Relaxed surfaces of Hf5ZrN5 (C2/m)

Miller indices refer to the conventional cell with roughly a = 10.1 Å, b = 4.6 Å, c = 6.4 Å, beta = 108.6°. A slab's termination, or an adsorbate's site, needn't be the most stable one. Unless it was free, the lattice is the bulk crystal's, which may come from another functional.

A (010) slab with OH added as an adsorbate (1 H, 20 Hf, 20 N, 1 O and 4 Zr atoms), relaxed in RPBE with the first 22 atoms held:
46
Lattice="6.4434 0 0 -3.1882 9.6689 0 0 0 21.9351" pbc="T T F"
N 3.222 0 6.158
N 0.017 3.183 6.163
N 3.225 3.186 6.203
N 0.031 6.483 6.203
N 3.238 6.486 6.163
Hf 1.628 4.834 6.3
Hf 1.655 1.674 6.37
Hf 4.791 1.652 6.351
Zr -1.594 4.834 6.38
Hf -1.535 8.017 6.351
Hf 1.6 7.995 6.37
Hf 0 0 8.531
N 1.61 1.63 8.543
N 4.837 1.689 8.52
N -1.581 7.98 8.52
N 1.645 8.038 8.543
Zr 3.222 0 8.594
Hf 0.021 3.23 8.606
Hf 3.218 3.239 8.598
N -1.594 4.834 8.551
Hf 0.037 6.43 8.598
Hf 3.234 6.438 8.606
Hf 1.598 1.611 10.839
Hf 4.872 1.601 10.843
Zr -1.586 4.835 10.825
Hf -1.583 8.072 10.836
Hf 1.629 8.055 10.83
N 3.227 0.009 10.884
N 0.015 3.202 10.914
N 3.241 3.163 10.906
Hf 1.588 4.835 10.915
N 0.018 6.525 10.927
N 3.236 6.451 10.876
Hf 3.3 3.157 13.045
Hf 3.298 6.556 13.02
Hf 0.014 0.048 13.121
Zr 0.045 9.656 13.059
N 4.872 1.665 13.232
Hf -0.007 3.247 13.161
N 4.728 4.846 13.16
Hf -0.014 6.422 13.17
N -1.566 8.018 13.224
N 1.622 1.671 13.299
N 1.648 8.009 13.284
O 0.388 4.84 14.73
H 1.311 4.837 15.044

A (010) slab with OH added as an adsorbate (1 H, 20 Hf, 20 N, 1 O and 4 Zr atoms), relaxed in RPBE with the first 22 atoms held:
46
Lattice="6.4434 0 0 -3.1882 9.6689 0 0 0 21.9351" pbc="T T F"
N 3.222 0 6.158
N 0.017 3.183 6.163
N 3.225 3.186 6.203
N 0.031 6.483 6.203
N 3.238 6.486 6.163
Hf 1.628 4.834 6.3
Hf 1.655 1.674 6.37
Hf 4.791 1.652 6.351
Zr -1.594 4.834 6.38
Hf -1.535 8.017 6.351
Hf 1.6 7.995 6.37
Hf 0 0 8.531
N 1.61 1.63 8.543
N 4.837 1.689 8.52
N -1.581 7.98 8.52
N 1.645 8.038 8.543
Zr 3.222 0 8.594
Hf 0.021 3.23 8.606
Hf 3.218 3.239 8.598
N -1.594 4.834 8.551
Hf 0.037 6.43 8.598
Hf 3.234 6.438 8.606
Hf 1.602 1.609 10.822
Hf 4.855 1.593 10.824
Zr -1.592 4.851 10.834
Hf 1.623 8.047 10.832
Hf -1.568 8.051 10.838
N 3.22 0.002 10.872
N 0.01 3.217 10.886
N 3.236 3.16 10.907
Hf 1.593 4.862 10.942
N 0.023 6.51 10.93
N 3.236 6.466 10.894
Zr 3.224 0.009 13.045
Hf -0.039 3.134 13.041
Hf 3.291 6.54 13.039
Hf 0.003 0.019 13.099
Hf 3.279 3.169 13.051
N 4.841 1.644 13.214
N -1.596 8.032 13.212
N 1.662 8.042 13.225
N 1.607 1.663 13.29
N 4.81 4.827 13.256
Hf -0.03 6.5 13.342
O 0.341 6.227 15.307
H -0.123 5.647 15.924

A (010) slab with Hf5N3Zr beyond the crystal's formula (50 Hf, 48 N and 10 Zr atoms), relaxed in r2SCAN:
108
Lattice="10.0777 0 0 3.9898 12.113 0 0 0 24.1545" pbc="T T F"
N 2.047 0.99 7.443
N 9.02 2.028 7.401
N 3.078 4.01 7.394
N 10.058 5.069 7.438
N 7.067 6.059 7.392
N 5.046 10.08 7.406
N 12.017 11.124 7.42
N 9.014 12.108 7.412
Hf 2.072 5.926 7.526
N 4.043 7.02 7.454
Hf 10.065 0.004 7.553
Hf 7.098 0.962 7.631
Hf 3.977 1.985 7.621
Zr 0.992 3.008 7.621
Hf 8.13 4.071 7.619
Hf 5.036 5.086 7.633
Hf 9.046 7.009 7.616
Hf 5.967 8.035 7.625
Zr 3.056 9.113 7.603
Hf 10.044 10.2 7.619
Hf 6.946 11.159 7.637
Zr 5.046 0.013 9.797
Hf 1.99 0.99 9.807
N 7.074 1.017 9.823
N 3.957 2.036 9.794
Hf 9.068 2.007 9.807
N 0.998 3.02 9.829
Hf 6.045 3.028 9.793
Hf 3.006 4.046 9.799
N 8.13 4.017 9.8
N 5.014 5.042 9.819
Hf 10.092 5.064 9.794
Zr 7.05 6.051 9.792
Hf 3.987 7.054 9.798
N 9.067 7.062 9.817
N 5.957 8.09 9.801
Hf 11.042 8.101 9.801
N 2.987 9.068 9.818
Hf 8.049 9.078 9.759
Hf 4.986 10.094 9.797
N 10.087 10.102 9.825
N 7.005 11.091 9.825
Hf 12.062 11.098 9.793
N 2.05 0.997 12.084
Hf 7.074 0.992 12.08
Hf 4.004 2.01 12.076
N 9.046 2.023 12.083
Zr 0.997 3.028 12.077
N 3.027 4.033 12.072
Hf 8.068 4.046 12.079
Hf 4.998 5.064 12.075
N 10.023 5.06 12.071
N 7.039 6.058 12.076
Hf 12.073 6.067 12.072
N 4.053 7.042 12.075
Hf 9.075 7.042 12.067
Hf 6 8.057 12.074
N 11.023 8.098 12.08
Zr 2.992 9.085 12.077
N 5.039 10.071 12.075
Hf 10.063 10.113 12.08
Hf 6.988 11.127 12.087
N 12.01 11.127 12.08
Hf 3.99 12.102 12.083
N 9.024 12.111 12.078
N 7.058 1.014 14.335
N 11.074 3.036 14.326
Hf 3.005 4.049 14.347
N 4.999 5.04 14.331
Hf 10.083 5.067 14.347
N 9.058 7.078 14.33
N 5.975 8.068 14.329
N 2.998 9.101 14.336
N 6.995 11.107 14.338
Zr 5.022 0.006 14.363
Hf 1.98 0.993 14.361
N 3.943 2.04 14.354
Hf 9.067 2.011 14.355
Hf 6.027 3.029 14.362
N 8.115 4.02 14.361
Zr 7.026 6.044 14.358
Hf 4 7.072 14.362
Hf 11.077 8.075 14.358
Hf 8.013 9.091 14.396
Hf 5.02 10.069 14.353
N 10.105 10.079 14.354
Hf 12.075 11.116 14.357
Hf 7.036 0.97 16.522
Hf 3.942 1.985 16.536
Zr 1.003 3.049 16.533
Hf 8.096 4.071 16.533
Hf 4.975 5.094 16.524
Hf 9.116 7.011 16.517
Hf 6.018 7.97 16.535
Hf 10.095 10.135 16.529
Hf 7.017 11.16 16.539
Hf 10 0.131 16.628
Hf 2.008 6.052 16.601
Zr 13.006 9.057 16.552
N 2.015 0.987 16.716
N 10.026 5.067 16.712
N 7.048 6.061 16.743
N 4.045 7.046 16.735
N 11.017 8.089 16.748
N 12.02 11.15 16.7
N 8.995 2.046 16.76
N 3.053 4.028 16.754
N 8.995 12.111 16.763

A (010) slab with Hf5NZr beyond the crystal's formula (50 Hf, 46 N and 10 Zr atoms), relaxed in r2SCAN:
106
Lattice="10.1001 0 0 -4.0706 12.0861 0 0 0 24.1545" pbc="T T F"
N 8.029 0.998 7.427
N 4.032 3.022 7.415
N 0.036 5.045 7.427
N 6 7.005 7.391
N -0.975 8.053 7.384
N 4.969 10.077 7.384
N -2.005 11.124 7.391
N 1.042 2.022 7.479
N 7.023 4.021 7.479
Hf 6.057 2.088 7.641
Zr -1.018 3.022 7.627
Hf 2.008 3.955 7.641
Hf 8.038 6.079 7.583
Hf 0.876 6.986 7.621
Hf 4.158 8.079 7.622
Zr -3.053 9.065 7.576
Hf -0.164 10.05 7.622
Hf 3.118 11.143 7.621
Hf -4.044 12.05 7.583
Hf 2.965 1.043 7.65
Hf 5.1 5 7.65
N 3.017 1.002 9.831
Hf 8.083 1.008 9.825
Hf 0.998 2.003 9.826
N 6.114 2.035 9.817
N -1.018 3.022 9.807
Zr 4.032 3.022 9.812
N 1.951 4.008 9.817
Hf 7.067 4.04 9.826
Hf -0.018 5.035 9.825
N 5.048 5.041 9.831
Hf 3.022 6.066 9.765
N 0.987 7.023 9.814
Hf 6.039 7.034 9.812
Hf -1.008 8.043 9.787
N 4.061 8.068 9.814
Zr 1.997 9.065 9.775
N -0.067 10.062 9.814
Hf 5.003 10.087 9.787
Hf -2.044 11.095 9.812
N 3.008 11.106 9.814
Hf 0.972 12.063 9.765
Hf 4.05 8.096 12.045
Hf -0.056 10.033 12.045
Hf 0 0 12.077
Hf 2.978 1.012 12.094
N 8.05 0.996 12.074
N 1.052 2.015 12.085
Hf 6.085 2.053 12.11
Zr -1.018 3.022 12.051
N 4.032 3.022 12.101
Hf 1.98 3.99 12.11
N 7.013 4.028 12.085
N 0.015 5.047 12.074
Hf 5.087 5.031 12.094
Hf -2.035 6.043 12.077
N 6.014 7.039 12.08
Hf 0.943 7.056 12.061
N -0.983 8.058 12.069
Zr -3.053 9.065 12.103
N 1.997 9.065 12.053
N 4.978 10.071 12.069
N -2.02 11.09 12.08
Hf 3.052 11.074 12.061
N 3.022 0.98 14.34
Hf 8.074 0.991 14.343
N 6.096 2.025 14.341
N 1.969 4.018 14.341
Hf -0.009 5.052 14.343
N 5.043 5.063 14.34
N 0.981 7.045 14.324
Hf 6.048 7.051 14.33
Hf -1.038 8.046 14.329
N 4.079 8.078 14.338
N -3.053 9.065 14.347
Zr 1.997 9.065 14.343
N -0.085 10.051 14.338
Hf 5.032 10.083 14.329
Hf -2.053 11.078 14.33
N 3.013 11.084 14.324
Hf 5.058 0.023 14.39
Hf 1.027 2 14.367
Zr 4.032 3.022 14.379
Hf 7.038 4.044 14.367
Hf 3.007 6.02 14.39
Hf 2.911 0.943 16.534
Hf 6.193 2.036 16.533
Hf 1.872 4.007 16.533
Hf 5.154 5.1 16.534
Hf 0.929 7.086 16.504
Hf 4.021 8.131 16.513
Zr -3.053 9.065 16.528
Hf -0.027 9.998 16.513
Hf 3.065 11.043 16.504
Hf 10.073 0.036 16.572
Zr -1.018 3.022 16.579
Hf -2.008 6.007 16.572
N 5.994 7.041 16.727
N -0.993 8.065 16.676
N 1.997 9.065 16.74
N 4.988 10.064 16.676
N -2 11.088 16.727
N 8.035 0.962 16.764
N 1.061 2.01 16.771
N 7.004 4.033 16.771
N 0.03 5.081 16.764

A (010) slab with Hf5N3Zr beyond the crystal's formula (25 Hf, 23 N and 5 Zr atoms), relaxed in r2SCAN:
53
Lattice="6.3766 0 0 -3.1528 9.5718 0 0 0 24.1545" pbc="T T F"
N 4.817 1.637 7.443
N 1.609 1.659 7.395
N 4.794 4.797 7.391
N -1.582 7.96 7.412
Hf 0.093 0.086 7.532
Zr 3.171 0.046 7.604
Hf 3.254 3.145 7.622
Hf -0.027 3.15 7.638
Hf -0.077 6.377 7.619
Hf 3.265 6.399 7.616
Hf 1.601 1.574 9.792
Hf 4.811 1.581 9.797
N 3.203 3.128 9.798
N 0.025 3.188 9.826
Hf 1.608 4.812 9.766
Zr 4.789 4.802 9.787
N 0.001 6.429 9.833
N 3.207 6.404 9.829
Hf -1.566 7.987 9.785
Hf 1.612 7.955 9.8
N 0.055 9.571 9.83
Hf 0 0 12.077
Zr 3.188 0 12.077
N 1.607 1.627 12.07
N 4.792 1.639 12.08
Hf 0 3.156 12.084
Hf 3.221 3.173 12.072
N -1.576 4.786 12.077
Hf 0.003 6.399 12.083
Hf 3.224 6.416 12.071
N -1.568 7.933 12.075
N 1.617 7.944 12.084
N 3.169 0.001 14.325
N 3.222 3.143 14.321
N 0.017 3.168 14.326
N 3.199 6.383 14.329
Hf 1.611 1.617 14.354
Hf 4.79 1.584 14.369
Zr -1.565 4.77 14.368
Hf 1.615 4.76 14.389
N 0.02 6.444 14.356
Hf -1.588 7.991 14.358
Hf 1.623 7.997 14.363
Hf -0.041 3.173 16.538
Hf 3.301 3.195 16.536
Hf -0.03 6.427 16.533
Hf 3.25 6.421 16.517
Zr 0.052 9.526 16.55
Hf 3.13 9.486 16.622
N 4.806 1.612 16.742
N -1.593 7.934 16.711
N -1.57 4.774 16.764
N 1.615 7.913 16.759

A (010) slab with Hf10N4Zr2 beyond the crystal's formula (50 Hf, 44 N and 10 Zr atoms), relaxed in r2SCAN:
104
Lattice="6.3766 0 0 0.0709 19.1436 0 0 0 24.1545" pbc="T T F"
N 1.591 1.625 7.448
N 4.789 1.614 7.424
N 4.785 8 7.36
N 1.675 11.255 7.445
N 4.826 11.273 7.403
N 1.655 14.398 7.433
N 4.852 17.498 7.432
N 1.649 17.513 7.484
Zr 3.2 0 7.636
Hf 3.197 3.101 7.621
Hf 6.38 3.07 7.633
Hf 3.227 6.46 7.628
Hf 6.346 6.459 7.633
Zr 6.393 9.635 7.607
Hf 3.313 9.663 7.615
Hf 0.106 12.73 7.625
Hf 3.2 12.747 7.617
Hf 0.095 16.018 7.65
Hf 3.201 16.011 7.639
Hf 6.432 19.128 7.587
Hf 1.604 4.797 9.711
N 3.178 0.004 9.831
Hf 1.595 1.606 9.835
Hf 4.8 1.599 9.814
N 3.186 3.12 9.835
N 0.029 3.179 9.847
Zr 4.793 4.78 9.755
Hf 1.617 7.927 9.759
Hf 4.8 7.931 9.757
Hf 1.658 11.214 9.785
Hf 4.835 11.184 9.794
N 0.056 12.754 9.802
N 3.252 12.774 9.797
Zr 1.644 14.371 9.817
Hf 4.847 14.37 9.804
N 3.245 16.031 9.809
N 6.426 15.974 9.825
Hf 1.637 17.57 9.845
Hf 4.856 17.574 9.848
N 3.206 6.386 9.851
N 6.386 6.389 9.852
Hf 6.367 6.415 12.049
Hf 3.232 9.558 12.001
Zr 3.195 0.017 12.074
N 1.599 1.632 12.097
N 4.801 1.652 12.094
Hf 3.233 3.157 12.105
Hf 6.362 3.15 12.094
N 4.8 4.786 12.077
Hf 3.238 6.422 12.061
N 1.625 7.939 12.058
N 4.8 7.92 12.061
Zr 6.406 9.555 12.081
N 1.647 11.197 12.052
N 4.82 11.187 12.055
Hf 0.068 12.718 12.052
Hf 3.222 12.712 12.061
N 1.647 14.358 12.077
Hf 0.072 16.003 12.093
Hf 3.227 15.998 12.103
N 1.648 17.519 12.103
N 4.851 17.528 12.099
Hf 6.369 0.014 12.153
N 0.018 3.186 14.304
N 3.215 3.182 14.303
N 3.195 6.393 14.307
N 0.038 6.452 14.319
Hf 1.629 7.965 14.319
Hf 4.8 7.973 14.341
N 0.046 9.567 14.323
Hf 1.658 11.145 14.31
Hf 4.815 11.142 14.306
N 0.05 12.684 14.345
N 3.246 12.741 14.329
Zr 1.65 14.344 14.338
Hf 1.607 1.645 14.395
Hf 4.8 1.641 14.397
Hf 1.62 4.775 14.444
Zr 4.807 4.792 14.4
Hf 4.825 14.345 14.351
N 6.419 15.942 14.358
N 3.239 15.961 14.353
Hf 1.637 17.502 14.369
Hf 4.837 17.531 14.361
Hf 3.255 3.113 16.521
Hf 6.374 3.111 16.527
Hf 0.026 6.47 16.534
Hf 3.22 6.502 16.522
Zr 6.4 9.571 16.518
Hf 0.094 12.704 16.515
Hf 3.199 12.697 16.505
Hf 0.094 15.968 16.537
Hf 3.189 15.986 16.53
Zr 3.279 19.08 16.547
Hf 6.358 19.053 16.54
Hf 3.239 9.587 16.567
N 1.633 7.946 16.707
N 4.811 7.958 16.73
N 1.646 11.203 16.67
N 4.819 11.218 16.723
N 1.64 14.317 16.722
N 1.619 17.46 16.709
N 4.815 1.572 16.795
N 4.846 17.442 16.751
